Relaxed point defects in AgYO2 (P63/mmc)

Each is one defect in a periodic cell, named by the atoms that it adds and removes. Nearby atoms may have rearranged, and its site needn't be the most stable one. Unless it was free, the lattice is the bulk crystal's, which may come from another functional.

O in place of one Ag atom (Ag17O37Y18, charge -3), relaxed in r2SCAN:
72
Lattice="10.5119 0 0 5.2559 9.1035 0 0 0 12.4079" pbc="T T T"
Y 12.238 9.082 0.105
Y 6.975 6.088 0.155
Y 12.205 2.955 0.727
O 3.679 1.921 1.018
O 10.333 1.901 1.02
O 6.968 2.039 1.033
O 5.193 5.001 1.045
O 12.225 5.18 1.047
O 10.463 8.038 1.037
O 14.007 8.032 1.037
O 8.767 5.031 1.058
O 6.964 8.14 1.085
Ag 1.473 0.493 3.042
Ag 4.026 1.881 3.101
Ag 6.938 2.057 3.108
O 1.758 2.784 3.099
Ag 5.138 4.91 3.105
Ag 8.826 5.016 3.106
Ag 12.199 5.345 3.107
Ag 10.508 8.029 3.103
Ag 13.963 7.975 3.102
O 6.967 8.122 5.129
O 3.679 1.909 5.183
O 10.327 1.89 5.178
O 6.969 2.025 5.181
O 5.192 4.986 5.164
O 8.767 5.015 5.153
O 12.225 5.161 5.167
O 10.465 8.021 5.169
O 14.003 8.016 5.166
Y 12.202 2.934 5.442
Y 6.975 6.077 6.055
Y 12.238 9.066 6.103
Y 8.776 2.98 6.244
Y 8.7 9.067 6.235
Y 15.762 9.096 6.234
Y 5.224 3.001 6.345
Y 3.468 6.007 6.286
Y 10.488 6.007 6.297
O 1.745 1.052 7.203
O 3.439 3.994 7.241
O 10.512 3.999 7.236
O 5.278 0.922 7.276
O 8.665 0.937 7.273
O 7.001 4.088 7.26
O 5.263 7.007 7.259
O 8.689 7.021 7.257
O 12.236 7.089 7.271
Ag 5.31 0.906 9.306
Ag 8.617 0.927 9.307
Ag 1.758 1.19 9.3
Ag 3.318 3.943 9.318
Ag 10.618 3.956 9.316
Ag 7.014 4.145 9.309
Ag 5.285 6.973 9.308
Ag 8.656 7 9.309
Ag 12.243 7.125 9.309
O 5.28 0.937 11.337
O 8.662 0.955 11.341
O 12.236 7.104 11.348
O 1.747 1.065 11.4
O 3.418 3.995 11.399
O 10.526 4.006 11.398
O 7.002 4.103 11.359
O 5.263 7.018 11.358
O 8.686 7.034 11.363
Y 5.225 3.014 12.274
Y 10.489 6.023 12.324
Y 13.979 6.021 12.337
Y 10.504 0.011 12.365
Y 8.775 2.994 12.381
Y 8.703 9.084 12.373

O in place of one Ag atom (Ag17O37Y18, charge +2, atomic moments summing to 0.9 μB), loosely relaxed in r2SCAN:
72
Lattice="10.5119 0 0 5.2559 9.1035 0 0 0 12.4079" pbc="T T T"
Y 5.285 3.048 0.026
Y 3.525 6.1 0.023
Y 7.043 6.098 0.023
O 3.509 2.06 1.007
O 7.045 2.056 1.034
O 5.282 5.081 1.026
O 8.786 5.063 1.028
O 12.292 5.054 1.008
O 7.03 8.116 1.038
O 10.533 8.111 1.033
O 14.048 8.114 1.046
O 10.615 2.006 2.316
Ag 3.601 1.999 3.069
Ag 6.902 2.02 3.095
Ag 5.269 5.071 3.088
Ag 8.741 5.152 3.089
Ag 12.289 5.152 3.069
Ag 7.084 8.035 3.099
Ag 13.961 8.001 3.107
Ag 10.518 8.106 3.106
O 9.905 1.675 3.376
O 10.495 1.994 4.651
O 3.512 1.996 5.128
O 8.754 5.046 5.146
O 5.246 5.052 5.146
O 12.25 5.074 5.127
O 7.003 2 5.155
O 6.997 8.091 5.154
O 10.501 8.086 5.174
O 13.999 8.094 5.163
Y 1.818 3.069 6.137
Y 5.247 3.019 6.161
Y 8.677 3.064 6.22
Y 7.006 6.065 6.162
Y 10.503 6.061 6.21
Y 14 6.064 6.169
Y 5.244 9.013 6.231
Y 8.751 9.097 6.217
Y 12.249 9.093 6.232
O 8.811 1.041 7.226
O 1.67 1.068 7.186
O 10.519 3.943 7.177
O 3.474 4.024 7.201
O 7 4.037 7.227
O 5.248 7.072 7.236
O 8.742 7.065 7.247
O 5.241 1.021 7.255
O 12.262 7.058 7.255
Ag 5.261 1.039 9.307
Ag 1.613 1.105 9.29
Ag 8.902 1.09 9.318
Ag 10.524 3.886 9.28
Ag 3.495 4.038 9.257
Ag 7.031 4.036 9.279
Ag 5.262 7.124 9.289
Ag 8.758 7.084 9.299
Ag 12.286 7.075 9.307
O 3.559 4.085 11.319
O 7.022 4.075 11.34
O 5.286 1.041 11.363
O 1.686 1.073 11.405
O 8.868 1.075 11.426
O 10.531 3.974 11.392
O 5.283 7.104 11.352
O 8.778 7.099 11.356
O 12.298 7.102 11.363
Y 1.901 3.128 12.274
Y 8.674 3.121 12.32
Y 3.53 0.022 12.392
Y 7.032 0.021 12.405
Y 10.537 6.092 12.392
Y 5.281 9.003 12.36

O in place of one Ag atom (Ag17O37Y18, charge -2, atomic moments summing to 0.9 μB), relaxed in r2SCAN:
72
Lattice="10.5119 0 0 5.2559 9.1035 0 0 0 12.4079" pbc="T T T"
Y 6.975 6.086 0.141
Y 12.238 9.081 0.086
Y 12.213 2.962 0.457
O 10.38 1.924 1
O 6.954 2.035 1.042
O 5.195 5 1.043
O 12.224 5.139 1.043
O 10.469 8.04 1.045
O 14.006 8.038 1.039
O 3.658 1.946 1.051
O 8.766 5.034 1.056
O 6.961 8.136 1.079
Ag 1.442 0.325 3.075
Ag 3.878 1.968 3.104
Ag 6.876 2.055 3.105
O 1.83 2.656 3.12
Ag 5.156 4.932 3.104
Ag 8.827 5.041 3.105
Ag 12.183 5.245 3.103
Ag 10.52 8.025 3.104
Ag 13.984 7.989 3.102
O 6.965 8.129 5.133
O 3.665 1.937 5.155
O 10.376 1.918 5.203
O 6.955 2.029 5.168
O 5.197 4.994 5.164
O 8.767 5.028 5.153
O 12.224 5.136 5.163
O 10.47 8.033 5.163
O 14.005 8.032 5.164
Y 12.213 2.954 5.736
Y 6.976 6.081 6.069
Y 12.239 9.075 6.123
Y 10.5 0.001 6.233
Y 8.776 2.987 6.213
Y 8.712 9.063 6.218
Y 5.239 3.014 6.342
Y 10.49 6.021 6.28
Y 13.981 6.022 6.26
O 1.764 1.069 7.214
O 3.399 3.975 7.22
O 10.548 3.988 7.222
O 5.263 0.94 7.271
O 8.667 0.959 7.268
O 7.008 4.087 7.258
O 5.256 7.014 7.256
O 8.696 7.036 7.253
O 12.24 7.089 7.265
Ag 5.283 0.916 9.309
Ag 8.619 0.949 9.306
Ag 1.79 1.171 9.304
Ag 3.306 3.94 9.305
Ag 10.625 3.954 9.307
Ag 7.025 4.138 9.309
Ag 5.279 6.982 9.307
Ag 8.658 7.019 9.309
Ag 12.247 7.119 9.308
O 5.26 0.945 11.347
O 8.665 0.966 11.346
O 1.764 1.073 11.396
O 3.399 3.981 11.39
O 10.546 3.994 11.392
O 7.007 4.093 11.361
O 5.257 7.019 11.358
O 8.693 7.043 11.366
O 12.237 7.096 11.352
Y 5.236 3.019 12.275
Y 10.489 6.027 12.337
Y 10.497 0.007 12.372
Y 8.774 2.994 12.405
Y 13.981 6.027 12.353
Y 8.712 9.071 12.396

O in place of one Y atom (Ag18O37Y17, charge +1, atomic moments summing to 1.8 μB), loosely relaxed in r2SCAN:
72
Lattice="10.5119 0 0 5.2559 9.1035 0 0 0 12.4079" pbc="T T T"
Y 10.519 6.064 0.04
Y 5.274 2.993 0.065
O 5.209 8.736 0.552
O 8.726 5.083 1.033
O 12.304 5.073 1.034
O 10.529 8.11 1.044
O 14.469 8.09 1.032
O 3.51 1.974 1.091
O 7.031 1.974 1.094
O 5.259 5.025 1.057
O 6.386 8.053 1.053
O 10.521 2.342 1.227
Ag 3.52 2.047 3.131
Ag 7.015 2.008 3.135
Ag 5.261 5.023 3.093
Ag 8.766 5.015 3.078
Ag 12.267 5.003 3.079
Ag 6.676 8.147 3.116
Ag 10.551 8.119 3.088
Ag 14.211 8.172 3.105
Ag 10.514 2.292 3.195
O 5.256 5.056 5.136
O 8.776 5.058 5.135
O 12.248 5.059 5.135
O 7.007 8.126 5.133
O 10.517 8.108 5.142
O 14.011 8.129 5.139
O 7.008 2.045 5.183
O 10.512 2.047 5.203
O 3.506 2.055 5.18
Y 7.022 6.083 6.148
Y 14.004 6.085 6.143
Y 3.508 0.015 6.181
Y 7.006 0.013 6.2
Y 10.513 0.022 6.231
Y 5.261 3.054 6.21
Y 8.755 3.06 6.232
Y 12.269 3.061 6.23
Y 10.513 6.09 6.206
O 1.765 1.026 7.23
O 8.759 1.023 7.233
O 5.256 7.08 7.163
O 8.751 7.098 7.249
O 12.275 7.089 7.25
O 5.254 1.024 7.263
O 3.511 4.09 7.263
O 7.005 4.09 7.26
O 10.513 4.078 7.265
Ag 5.244 6.706 9.143
Ag 1.986 1.152 9.25
Ag 5.278 1.017 9.318
Ag 8.573 1.116 9.253
Ag 3.521 4.044 9.316
Ag 6.994 4.041 9.32
Ag 10.522 4.074 9.314
Ag 8.721 7.11 9.319
Ag 12.292 7.078 9.317
O 5.255 6.549 11.091
O 2.042 1.162 11.234
O 8.483 1.176 11.231
O 5.275 0.964 11.382
O 3.529 3.979 11.365
O 6.999 3.992 11.376
O 10.524 4.068 11.354
O 8.727 7.101 11.397
O 12.301 7.087 11.39
Y 3.509 0.037 12.342
Y 3.55 5.988 12.299
Y 6.967 5.999 12.298
Y 7.069 0.019 12.36
Y 1.74 2.976 12.403
Y 8.793 2.986 12.402

O in place of one Y atom (Ag18O37Y17, charge -1), loosely relaxed in r2SCAN:
72
Lattice="10.5119 0 0 5.2559 9.1035 0 0 0 12.4079" pbc="T T T"
Y 5.251 3.004 0.045
Y 8.801 2.993 0.009
Y 12.224 2.998 0.008
Y 10.507 6.084 0.054
O 5.283 8.791 0.617
O 5.257 5.029 1.048
O 8.701 5.128 1.028
O 12.315 5.133 1.03
O 6.52 8.063 1.01
O 14.593 8.052 1.015
O 3.496 1.987 1.102
O 7.011 1.987 1.102
O 10.503 8.126 1.06
O 10.512 2.471 1.218
Ag 3.509 2.013 3.139
Ag 6.993 2.02 3.137
Ag 5.258 5.037 3.088
Ag 8.734 5.062 3.074
Ag 12.284 5.055 3.075
Ag 6.794 8.107 3.085
Ag 10.501 8.125 3.099
Ag 14.284 8.118 3.086
Ag 10.517 2.182 3.178
O 5.256 5.033 5.145
O 8.767 5.048 5.141
O 12.253 5.047 5.142
O 7.032 8.1 5.125
O 13.989 8.104 5.118
O 3.51 2.029 5.19
O 6.998 2.031 5.186
O 10.51 2.028 5.208
O 10.508 8.098 5.157
Y 3.507 0.003 6.216
Y 7.004 0.005 6.209
Y 10.512 0.01 6.197
Y 1.752 3.036 6.226
Y 5.258 3.036 6.237
Y 8.757 3.036 6.224
Y 7.017 6.063 6.169
Y 10.511 6.07 6.194
Y 14.006 6.065 6.163
O 5.256 7.087 7.126
O 1.747 0.998 7.22
O 8.766 0.997 7.221
O 3.503 4.067 7.246
O 7.011 4.065 7.248
O 10.511 4.066 7.245
O 8.757 7.075 7.247
O 12.271 7.078 7.245
O 5.258 1.006 7.267
Ag 5.251 6.898 9.146
Ag 5.255 1.003 9.337
Ag 1.853 1.075 9.266
Ag 8.654 1.066 9.27
Ag 3.52 4.004 9.315
Ag 6.992 3.997 9.316
Ag 10.509 4.102 9.303
Ag 8.74 7.108 9.321
Ag 12.287 7.11 9.322
O 5.255 6.621 11.101
O 2.017 1.173 11.259
O 8.486 1.167 11.261
O 10.511 4.111 11.344
O 5.252 0.968 11.405
O 3.523 3.983 11.372
O 6.985 3.975 11.372
O 8.732 7.115 11.392
O 12.293 7.116 11.398
Y 3.563 6.005 12.261
Y 6.951 6.001 12.251
Y 3.445 0.042 12.358
Y 7.044 0.046 12.354

O in place of one Y atom (Ag18O37Y17, charge -3), loosely relaxed in r2SCAN:
72
Lattice="10.5119 0 0 5.2559 9.1035 0 0 0 12.4079" pbc="T T T"
Y 3.448 0.007 -0.001
Y 7.07 0.004 0
Y 1.72 2.974 0.019
Y 8.797 2.976 0.017
Y 10.514 6.079 0.016
Y 6.995 6.124 0.082
Y 14.03 6.124 0.085
O 8.776 5.061 1.041
O 12.25 5.061 1.044
O 10.515 8.092 1.012
O 3.531 2.034 1.104
O 6.988 2.034 1.103
O 5.258 5.01 1.113
O 10.514 2.352 1.196
O 7.445 7.9 1.263
O 13.593 7.906 1.262
Ag 3.55 2.053 3.138
Ag 6.961 2.056 3.137
Ag 5.256 4.989 3.137
Ag 8.787 5.077 3.079
Ag 12.227 5.079 3.083
Ag 10.511 8.117 3.068
Ag 10.51 2.241 3.172
Ag 7.256 8.026 3.214
Ag 13.762 8.022 3.215
O 3.518 2.07 5.209
O 6.978 2.071 5.209
O 10.503 2.08 5.212
O 5.248 5.051 5.192
O 8.757 5.08 5.152
O 12.252 5.082 5.156
O 10.505 8.145 5.163
O 13.994 8.148 5.231
O 7.011 8.151 5.228
Y 3.503 0.04 6.231
Y 6.995 0.041 6.232
Y 10.504 0.061 6.191
Y 8.748 3.077 6.224
Y 12.259 3.076 6.223
Y 7.013 6.101 6.159
Y 10.503 6.11 6.173
Y 13.997 6.101 6.165
Y 5.25 3.073 6.284
O 5.251 7.131 7.119
O 1.742 1.055 7.221
O 8.758 1.056 7.222
O 10.505 4.106 7.235
O 8.761 7.096 7.226
O 12.248 7.097 7.227
O 5.249 1.039 7.282
O 3.483 4.106 7.272
O 7.015 4.108 7.273
Ag 5.251 6.698 9.071
Ag 1.907 1.148 9.262
Ag 8.6 1.147 9.261
Ag 10.507 4.1 9.298
Ag 8.77 7.05 9.288
Ag 12.248 7.053 9.289
Ag 5.253 1.037 9.351
Ag 3.462 4.054 9.357
Ag 7.047 4.062 9.358
O 5.254 6.218 11.003
O 2.046 1.188 11.237
O 8.465 1.192 11.235
O 10.516 4.065 11.328
O 8.751 7.06 11.318
O 12.279 7.059 11.318
O 5.26 1.016 11.386
O 3.479 4.038 11.403
O 7.041 4.042 11.403
O 5.256 7.474 11.843
Y 5.261 3.042 12.374

O in place of one Y atom (Ag18O37Y17, charge -2, atomic moments summing to 0.9 μB), loosely relaxed in r2SCAN:
72
Lattice="10.5119 0 0 5.2559 9.1035 0 0 0 12.4079" pbc="T T T"
Y 1.72 2.974 0.021
Y 8.796 2.98 0.018
Y 7.008 6.109 0.096
Y 14.009 6.09 0.087
O 8.776 5.064 1.046
O 12.244 5.064 1.048
O 10.523 8.092 1.015
O 3.528 2.03 1.098
O 6.99 2.026 1.094
O 5.255 5.017 1.109
O 10.511 2.344 1.194
O 13.634 7.918 1.25
O 7.418 7.917 1.261
Ag 3.549 2.051 3.135
Ag 6.964 2.054 3.133
Ag 5.255 4.989 3.135
Ag 8.794 5.074 3.085
Ag 12.219 5.076 3.089
Ag 10.516 8.108 3.067
Ag 10.509 2.242 3.171
Ag 7.275 8.03 3.214
Ag 13.75 8.024 3.206
O 3.515 2.067 5.202
O 6.982 2.068 5.201
O 10.503 2.076 5.208
O 5.249 5.054 5.185
O 8.759 5.082 5.152
O 12.252 5.083 5.154
O 7.014 8.147 5.22
O 10.506 8.138 5.154
O 13.992 8.144 5.213
Y 3.506 0.04 6.232
Y 6.991 0.04 6.232
Y 10.505 0.058 6.191
Y 8.749 3.077 6.223
Y 12.261 3.076 6.222
Y 7.014 6.097 6.165
Y 10.506 6.106 6.186
Y 13.997 6.095 6.17
Y 5.249 3.071 6.271
O 5.25 7.128 7.128
O 1.742 1.052 7.225
O 8.758 1.052 7.225
O 10.506 4.1 7.24
O 8.76 7.098 7.231
O 12.254 7.1 7.233
O 5.25 1.04 7.284
O 3.487 4.103 7.275
O 7.013 4.105 7.278
Ag 5.253 6.706 9.083
Ag 5.253 1.036 9.347
Ag 1.913 1.145 9.261
Ag 8.584 1.154 9.258
Ag 10.509 4.096 9.299
Ag 12.25 7.05 9.292
Ag 8.766 7.055 9.291
Ag 3.463 4.057 9.353
Ag 7.041 4.068 9.358
O 5.254 6.273 11.028
O 2.033 1.176 11.239
O 8.487 1.176 11.235
O 10.516 4.061 11.331
O 8.743 7.062 11.325
O 12.283 7.059 11.327
O 5.258 1.012 11.383
O 3.484 4.042 11.399
O 7.036 4.05 11.404
O 5.251 7.512 11.86
Y 3.455 0.008 12.398
Y 7.056 0.01 12.385
Y 5.259 3.038 12.387
Y 10.508 6.072 12.402

Ag in place of one O atom (Ag19O35Y18, charge +1), loosely relaxed in r2SCAN:
72
Lattice="10.5119 0 0 5.2559 9.1035 0 0 0 12.4079" pbc="T T T"
Y 6.984 6.05 0.038
Y 8.73 9.078 0.003
Y 1.792 3.055 0.103
O 6.965 2.017 1.006
O 5.213 5.03 1.02
O 8.72 5.011 0.998
O 6.937 8.08 0.983
O 10.486 8.072 1.028
O 14.005 8.059 1
O 3.533 1.992 1.069
O 12.26 5.102 1.069
Ag 9.361 1.272 2.215
Ag 3.57 2.034 3.132
Ag 6.839 2.095 3.082
Ag 8.824 4.935 3.07
Ag 5.198 5.034 3.078
Ag 12.329 5.164 3.131
Ag 13.988 7.843 3.081
Ag 10.505 8.073 3.088
Ag 6.918 8.189 3.057
Ag 11.306 2.586 3.156
O 7.009 2.04 5.127
O 8.805 5.046 5.128
O 5.246 5.052 5.125
O 7.021 8.129 5.115
O 10.516 8.088 5.138
O 14.027 8.073 5.124
O 3.495 2.049 5.18
O 10.585 2.07 5.243
O 12.283 5.04 5.179
Y 7.026 6.078 6.116
Y 0.022 0.031 6.167
Y 3.514 0.003 6.199
Y 7.018 0.004 6.167
Y 5.274 3.046 6.208
Y 8.799 3.037 6.185
Y 3.526 6.076 6.216
Y 10.521 6.073 6.212
Y 1.763 3.039 6.334
O 5.277 1.012 7.23
O 8.757 1.004 7.228
O 7.029 4.077 7.21
O 5.297 7.088 7.201
O 8.753 7.079 7.225
O 12.278 7.098 7.235
O 1.783 0.982 7.307
O 3.555 4.072 7.294
O 10.508 4.084 7.321
Ag 5.288 7.01 9.238
Ag 5.244 0.987 9.281
Ag 8.758 1.016 9.281
Ag 3.49 4.033 9.335
Ag 6.973 4.095 9.252
Ag 8.729 7.063 9.285
Ag 12.237 7.081 9.283
Ag 1.727 1.054 9.359
Ag 10.532 3.994 9.375
O 5.215 0.985 11.342
O 6.94 4.051 11.313
O 5.234 6.992 11.295
O 12.225 7.056 11.342
O 8.76 1.015 11.36
O 1.68 1.077 11.444
O 3.427 3.998 11.397
O 8.727 7.059 11.355
O 10.528 3.941 11.459
Y 5.242 8.958 12.195
Y 8.635 3.082 12.253
Y 5.219 3.008 12.379
Y 13.981 6.046 12.376
Y 10.476 6.052 12.404
Y 12.218 9.075 12.37

Ag in place of one O atom (Ag19O35Y18, charge +3), loosely relaxed in r2SCAN:
72
Lattice="10.5119 0 0 5.2559 9.1035 0 0 0 12.4079" pbc="T T T"
Y 3.494 0.004 0.005
Y 6.996 6.087 0.016
Y 10.5 6.08 -0.001
Y 5.235 3.024 0.065
O 3.427 2.062 1.023
O 7.054 2.055 1.021
O 8.715 5.013 1.008
O 12.31 5.025 0.976
O 5.228 5.081 1.023
O 6.925 8.126 1.014
O 10.502 8.093 1.038
O 14.045 8.073 0.994
Ag 8.531 5.12 3.049
Ag 12.633 5.174 3.012
Ag 13.958 7.774 3.035
Ag 7.022 2.04 3.071
Ag 3.427 2.053 3.087
Ag 5.233 5.077 3.063
Ag 6.909 8.123 3.074
Ag 10.511 8.078 3.091
Ag 9.656 1.094 3.286
Ag 10.647 3.594 3.622
O 3.473 1.983 5.137
O 7.066 1.978 5.114
O 10.514 1.98 5.135
O 5.259 5.021 5.093
O 8.777 4.983 5.092
O 12.269 4.982 5.065
O 10.52 8.047 5.136
O 6.992 8.076 5.121
O 14.032 8.052 5.08
Y 5.266 2.985 6.121
Y 7.016 6.032 6.136
Y 3.51 6.022 6.155
Y 10.518 6.046 6.206
Y 8.772 9.056 6.184
Y 12.261 9.055 6.195
Y 1.791 2.976 6.294
Y 8.741 2.993 6.313
Y 5.274 9.043 6.255
O 5.269 0.987 7.218
O 3.543 4.014 7.197
O 6.983 4.023 7.207
O 5.263 7.015 7.186
O 8.759 7.024 7.219
O 12.283 7.025 7.213
O 1.762 0.957 7.273
O 8.763 0.952 7.265
O 10.528 4.019 7.256
Ag 3.619 4.042 9.233
Ag 6.895 4.072 9.25
Ag 5.279 6.978 9.22
Ag 1.709 0.999 9.326
Ag 5.253 1.017 9.29
Ag 8.79 0.999 9.322
Ag 10.516 3.998 9.321
Ag 8.752 7.051 9.288
Ag 12.242 7.056 9.274
O 3.577 4.054 11.285
O 6.907 4.084 11.311
O 5.265 7.023 11.27
O 12.236 7.085 11.342
O 1.677 1.045 11.403
O 5.24 1.031 11.374
O 8.802 1.048 11.406
O 10.502 3.981 11.411
O 8.745 7.083 11.368
Y 1.892 3.113 12.179
Y 8.597 3.125 12.171
Y 5.243 8.942 12.184
Y 14.008 6.071 12.332
Y 12.237 9.098 12.388

Ag in place of one O atom (Ag19O35Y18, charge -1), loosely relaxed in r2SCAN:
72
Lattice="10.5119 0 0 5.2559 9.1035 0 0 0 12.4079" pbc="T T T"
Y 6.963 6.034 0.08
Y 12.2 9.059 0.083
Y 1.804 3.062 0.247
O 3.597 1.914 0.915
O 12.228 5.198 0.889
O 6.866 2.047 1
O 5.167 5.004 0.967
O 8.722 5.01 1.011
O 13.98 7.944 0.989
O 10.424 8.032 1.032
O 6.942 8.075 1.002
Ag 9.249 1.214 2.319
Ag 6.774 2.189 3.084
Ag 3.43 2.461 3.11
Ag 11.232 2.579 3.083
Ag 8.898 4.891 3.079
Ag 12.615 4.911 3.105
Ag 5.095 4.962 3.06
Ag 14.028 7.734 3.082
Ag 10.459 8.033 3.093
Ag 6.92 8.24 3.07
O 7.03 2.085 5.133
O 5.257 5.06 5.136
O 8.848 5.054 5.14
O 10.513 8.084 5.146
O 14.075 8.07 5.129
O 7.049 8.158 5.127
O 10.531 2.039 5.239
O 3.613 1.986 5.294
O 12.29 5.177 5.31
Y 7.043 0.02 6.089
Y 1.803 3.063 6.111
Y 7.05 6.089 6.075
Y 0.048 0.05 6.201
Y 5.294 3.047 6.246
Y 8.827 3.05 6.22
Y 3.539 0.025 6.257
Y 3.537 6.094 6.262
Y 10.553 6.083 6.277
O 5.361 0.99 7.248
O 8.753 1.001 7.245
O 7.063 4.117 7.225
O 5.352 7.098 7.216
O 8.739 7.074 7.245
O 1.781 1.034 7.314
O 3.548 4.064 7.274
O 10.548 4.053 7.328
O 12.302 7.188 7.253
Ag 5.368 7.067 9.249
Ag 5.357 0.925 9.278
Ag 8.717 0.982 9.311
Ag 3.413 3.974 9.297
Ag 7.047 4.126 9.262
Ag 8.658 7.03 9.284
Ag 12.238 7.231 9.277
Ag 1.651 1.105 9.374
Ag 10.544 3.894 9.385
O 5.266 0.911 11.311
O 3.384 3.964 11.341
O 6.977 4.056 11.312
O 5.266 7.025 11.296
O 8.665 7.025 11.33
O 12.185 7.139 11.305
O 8.716 0.985 11.398
O 1.606 1.082 11.466
O 10.499 3.869 11.474
Y 5.186 2.983 12.275
Y 8.628 3.045 12.323
Y 10.465 6.033 12.332
Y 13.946 6.027 12.251
Y 5.205 8.969 12.279
Y 8.708 9.077 12.345

Ag in place of one O atom (Ag19O35Y18, charge +2, atomic moments summing to 0.6 μB), loosely relaxed in r2SCAN:
72
Lattice="10.5119 0 0 5.2559 9.1035 0 0 0 12.4079" pbc="T T T"
Y 10.493 6.073 0.002
Y 5.238 3.01 0.056
O 3.458 2.027 1.039
O 7.021 2.021 1.027
O 8.704 5.047 1.018
O 5.227 5.075 1.005
O 12.304 5.073 1.007
O 14.01 8.048 0.999
O 6.96 8.083 1.007
O 10.493 8.09 1.037
Ag 10.156 1.047 2.831
Ag 3.376 2.016 3.099
Ag 7.147 1.962 3.085
Ag 5.218 5.099 3.058
Ag 8.554 5.128 3.068
Ag 12.591 5.281 3.052
Ag 13.917 7.91 3.059
Ag 6.963 8.104 3.067
Ag 10.516 8.078 3.095
Ag 10.703 3.506 3.456
O 3.459 1.985 5.148
O 7.04 1.976 5.136
O 10.503 1.992 5.119
O 5.244 5.034 5.1
O 8.757 5.006 5.111
O 12.261 5.009 5.095
O 6.999 8.073 5.115
O 10.505 8.058 5.145
O 13.997 8.05 5.105
Y 5.252 2.999 6.125
Y 3.504 6.029 6.186
Y 6.996 6.034 6.161
Y 10.503 6.044 6.2
Y 5.249 9.075 6.182
Y 8.755 9.068 6.201
Y 12.253 9.069 6.207
Y 1.758 2.984 6.274
Y 8.745 2.989 6.25
O 5.25 0.999 7.225
O 3.524 4.012 7.222
O 6.981 4.019 7.215
O 8.745 7.034 7.223
O 12.263 7.032 7.222
O 5.254 7.051 7.191
O 1.735 0.962 7.27
O 8.764 0.962 7.264
O 10.508 4.024 7.266
Ag 5.265 7.053 9.227
Ag 1.665 1.027 9.33
Ag 5.242 1.028 9.288
Ag 8.811 1.016 9.323
Ag 3.546 3.998 9.267
Ag 6.945 4.02 9.266
Ag 10.507 3.969 9.336
Ag 8.754 7.054 9.282
Ag 12.223 7.059 9.274
O 3.516 4.013 11.329
O 6.956 4.034 11.334
O 5.252 7.048 11.28
O 8.75 7.078 11.35
O 12.224 7.079 11.334
O 5.234 1.02 11.361
O 8.8 1.04 11.408
O 1.666 1.054 11.417
O 10.501 3.968 11.435
Y 1.844 3.09 12.318
Y 8.635 3.088 12.293
Y 14 6.064 12.318
Y 5.238 8.966 12.252
Y 6.994 6.07 12.382
Y 8.745 9.099 12.395
Y 12.235 9.093 12.384

Ag in place of one Y atom (Ag19O36Y17, charge -2), relaxed in r2SCAN:
72
Lattice="10.5119 0 0 5.2559 9.1035 0 0 0 12.4079" pbc="T T T"
Ag 0.002 0 0.028
Y 10.512 6.069 0.002
O 8.765 5.06 1.028
O 12.261 5.061 1.027
O 10.514 8.088 1.028
O 3.516 2.028 1.079
O 6.998 2.029 1.079
O 10.512 2.26 1.14
O 5.258 5.045 1.079
O 7.205 7.978 1.136
O 13.833 7.986 1.129
Ag 3.525 2.035 3.12
Ag 6.989 2.037 3.12
Ag 10.514 2.144 3.141
Ag 5.259 5.034 3.12
Ag 8.759 5.058 3.075
Ag 12.267 5.06 3.074
Ag 7.113 8.033 3.138
Ag 13.914 8.033 3.134
Ag 10.513 8.092 3.075
O 8.751 5.052 5.146
O 12.272 5.052 5.146
O 10.511 8.101 5.146
O 3.516 2.03 5.181
O 6.995 2.03 5.181
O 10.512 2.023 5.188
O 5.256 5.042 5.181
O 7.009 8.092 5.186
O 14.014 8.091 5.184
Y 0 -0.001 6.204
Y 3.505 -0.001 6.204
Y 7.007 -0.001 6.202
Y 1.752 3.036 6.203
Y 5.256 3.034 6.24
Y 8.76 3.035 6.203
Y 7.009 6.069 6.203
Y 10.513 6.069 6.165
Y 14.014 6.069 6.202
O 1.755 1.013 7.219
O 8.759 1.012 7.217
O 10.512 4.062 7.224
O 5.256 7.08 7.216
O 8.775 7.072 7.223
O 12.252 7.074 7.224
O 5.257 1.002 7.257
O 3.497 4.051 7.256
O 7.017 4.051 7.256
Ag 5.257 1.013 9.328
Ag 1.855 1.072 9.269
Ag 8.657 1.07 9.266
Ag 3.504 4.043 9.328
Ag 7.01 4.045 9.328
Ag 10.512 4.069 9.285
Ag 5.255 6.958 9.263
Ag 8.781 7.067 9.284
Ag 12.244 7.069 9.284
O 1.936 1.118 11.274
O 8.568 1.125 11.268
O 10.514 4.059 11.326
O 5.258 6.847 11.264
O 8.773 7.075 11.325
O 12.255 7.076 11.326
O 5.257 1.018 11.375
O 3.51 4.043 11.375
O 7.004 4.044 11.375
Y 3.466 0.001 12.404
Y 7.049 0.002 12.403
Y 1.735 3.001 12.405
Y 5.258 3.036 12.401
Y 8.779 3 12.403
Y 3.526 6.102 12.402
Y 6.99 6.103 12.403
